Relaxed surfaces of InCs3AsBi (Ima2)

Miller indices refer to the conventional cell with roughly a = 7.5 Å, b = 16.3 Å, c = 8.7 Å. A slab's termination, or an adsorbate's site, needn't be the most stable one. Unless it was free, the lattice is the bulk crystal's, which may come from another functional.

A (010) slab (4 As, 4 Bi, 12 Cs and 4 In atoms), relaxed in r2SCAN+rVV10:
24
Lattice="7.4541 0 0 0 8.7004 0 0 0 30.5007" pbc="T T F"
Cs 5.591 2.709 8.245
Cs 1.864 6.299 8.446
Bi 1.864 2.72 9.41
As 5.591 5.829 9.872
In 0.01 4.334 11.174
In 3.717 4.334 11.174
Cs 0.004 8.584 11.164
Cs 3.723 8.584 11.164
As 1.864 5.818 12.52
Bi 5.591 2.693 12.876
Cs 5.591 6.327 13.847
Cs 1.864 2.618 14.193
Cs 1.864 6.968 16.308
Cs 5.591 1.977 16.654
Bi 5.591 7.044 17.625
As 1.864 1.468 17.981
Cs 0.004 4.234 19.337
Cs 3.723 4.234 19.337
In 0.01 8.684 19.327
In 3.717 8.684 19.327
As 5.591 1.479 20.628
Bi 1.864 7.07 21.091
Cs 1.864 1.949 22.055
Cs 5.591 7.059 22.255

A (011) slab (4 As, 4 Bi, 12 Cs and 4 In atoms), relaxed in r2SCAN+rVV10 with the first 9 atoms held:
24
Lattice="7.4541 0 0 3.727 9.2336 0 0 0 31.7287" pbc="T T F"
Cs 5.591 7.401 12.625
As 9.318 5.999 12.788
As 5.591 3.588 14.075
Cs 1.864 2.672 15.15
Cs 3.727 6.093 15.864
Cs 7.454 6.093 15.864
Cs 5.591 0.776 16.856
Bi 5.591 8.93 17.567
Bi 9.318 5.93 19.17
Cs 7.149 1.708 8.433
Cs 9.366 5.529 9.236
Bi 5.587 4.776 9.888
Bi 1.876 1.881 11.418
Cs 5.502 0.629 12.073
In 3.744 4.104 12.146
In 7.44 4.092 12.129
In 7.447 8.191 19.743
Cs 5.605 4.757 19.803
In 3.734 8.223 19.827
Cs 2.217 2.237 20.292
As 5.575 0.819 20.514
As 5.611 7.819 21.735
Cs 8.949 7.018 22.777
Cs 7.542 1.059 23.324

A (121) slab (6 As, 6 Bi, 18 Cs and 6 In atoms), relaxed in r2SCAN+rVV10 with the first 15 atoms held:
36
Lattice="9.9575 0 0 1.011 11.4122 0 0 0 30.9095" pbc="T T F"
Cs 4.803 2.591 12.687
Cs 4.79 7.877 12.838
Cs 1.637 11.056 13.423
Cs 1.116 4.886 13.925
In 7.165 5.111 14.319
Cs 7.725 10.908 14.253
As 8.339 2.672 14.721
As 4.708 5.428 15.485
Bi 8.573 7.451 15.578
Bi 4.396 10.255 15.961
Cs 5.319 2.054 16.577
In 5.77 7.669 16.643
Cs 2.013 7.707 17.336
Cs 0.989 1.581 17.487
Cs 7.793 4.76 18.071
Cs 7.836 2.884 8.418
Cs 1.137 5.922 9.175
Cs 4.809 11.163 9.365
In 10.838 11.189 10.056
As 2.193 9.028 10.393
Bi 1.227 2.351 10.573
As 7.349 0.373 10.836
Bi 7.187 5.117 11.3
Cs 8.899 8.334 11.695
In 8.53 2.583 12.004
Cs 8.397 9.815 18.636
In 4.498 10.287 18.933
Cs 4.149 4.671 19.128
As 5.495 7.838 19.369
Bi 5.123 1.123 20.243
As 2.224 10.671 20.424
Bi 0.739 4.001 20.599
In 2.323 1.643 20.852
Cs 2.297 7.308 21.587
Cs 8.597 1.264 21.977
Cs 5.335 9.642 22.404

A (141) slab (8 As, 8 Bi, 24 Cs and 8 In atoms), relaxed in r2SCAN+rVV10 with the first 24 atoms held:
48
Lattice="11.4569 0 0 3.971 13.9466 0 0 0 32.3198" pbc="T T F"
Cs 5.638 0.063 13.714
In 3.976 13.943 13.762
As 3.878 11.222 14.036
Cs 5.149 3.961 14.212
Bi 10.553 10.368 14.239
As 2.331 1.169 14.602
Cs 11.341 3.817 14.694
Cs 8.038 7.381 14.802
Cs 13.302 7.884 14.819
Bi 9.007 0.705 15.347
In 13.008 11.646 15.415
Cs 7.185 11.712 15.367
Cs 4.76 9.414 17.02
In 10.583 9.348 17.068
As 10.485 6.626 17.342
Bi 5.703 5.773 17.545
Cs 4.27 13.312 17.518
As 12.91 10.52 17.908
Cs 10.462 13.169 18
Cs 3.188 2.786 18.107
Cs 8.452 3.288 18.125
Cs 2.335 7.117 18.673
In 8.158 7.051 18.72
Bi 8.128 10.057 18.653
Cs 2.022 2.97 8.554
As 4.702 2.016 10.811
Bi 11.482 0.909 10.932
In 4.859 4.664 10.861
Cs 10.14 7.347 11.108
Cs 8.197 2.772 11.211
Cs 4.313 8.472 11.382
Cs 6.817 12.585 11.402
As 6.877 6.087 11.558
Bi 2.096 5.324 11.71
Cs 12.823 12.268 11.673
In 2.347 2.315 12.134
In 5.651 4.87 20.386
Cs 11.272 4.908 20.599
Cs 10.972 8.854 20.788
Bi 0.83 1.242 20.906
As 5.504 2.21 20.986
As 8.003 5.912 21.204
Cs 5.657 8.605 21.208
Cs 7.822 13.054 21.423
In 3.017 2.887 21.71
Bi 3.247 5.759 22.068
Cs 8.827 2.137 22.244
Cs 6.174 4.594 23.969
